Relaxed structures from a DFT study of gaseous Sn(OH)(acac); name: (acetylacetonato)(hydroxo)tin

They can include metastable forms and fragments. An ion may have rearranged or come apart. Learned potentials proposed many of the starting structures.

The neutral form of Sn(OH)(acac) (5 C, 8 H, 3 O and 1 Sn atoms, singlet), relaxed in ωB97X-D3(BJ):
17
pbc="F F F"
Sn -0.742 0.895 -2.63
O -0.58 2.587 -1.602
H -0.331 2.509 -0.674
C -2.231 -0.671 1.243
C -1.226 -0.342 0.168
O -1.721 -0.106 -0.983
C 0.146 -0.334 0.48
C 1.183 -0.192 -0.46
C 2.615 -0.372 -0.021
O 1.024 0.066 -1.699
H -2.816 -1.547 0.924
H -1.761 -0.875 2.214
H -2.933 0.171 1.341
H 0.428 -0.552 1.51
H 3.175 0.547 -0.253
H 2.704 -0.599 1.05
H 3.065 -1.186 -0.609

The cation of Sn(OH)(acac) (5 C, 8 H, 3 O and 1 Sn atoms, charge +1, doublet), relaxed in ωB97X-D3(BJ):
17
pbc="F F F"
Sn -0.029 1.96 -2.172
O 1.159 2.112 -0.592
H 1.779 2.846 -0.513
C 1.502 -2.031 -0.759
C 0.662 -0.8 -0.861
O 0.507 -0.229 -1.95
C 0.029 -0.3 0.369
C -1.164 0.56 0.39
C -1.993 0.569 1.632
O -1.483 1.252 -0.588
H 1.791 -2.379 -1.758
H 2.409 -1.776 -0.182
H 0.977 -2.825 -0.207
H 0.393 -0.689 1.324
H -2.215 -0.456 1.967
H -1.404 1.054 2.431
H -2.92 1.132 1.469

The anion of Sn(OH)(acac) (5 C, 8 H, 3 O and 1 Sn atoms, charge -1, doublet), relaxed in ωB97X-D3(BJ):
17
pbc="F F F"
Sn -0.706 0.877 -2.509
O -0.483 2.486 -1.287
H -0.239 2.179 -0.404
C -2.277 -0.584 1.207
C -1.248 -0.402 0.123
O -1.768 -0.246 -1.106
C 0.128 -0.394 0.401
C 1.186 -0.256 -0.512
C 2.626 -0.286 -0.071
O 1.021 -0.082 -1.834
H -2.921 -1.459 0.991
H -1.812 -0.731 2.195
H -2.947 0.295 1.262
H 0.41 -0.519 1.452
H 3.131 0.666 -0.323
H 2.72 -0.456 1.014
H 3.179 -1.087 -0.599
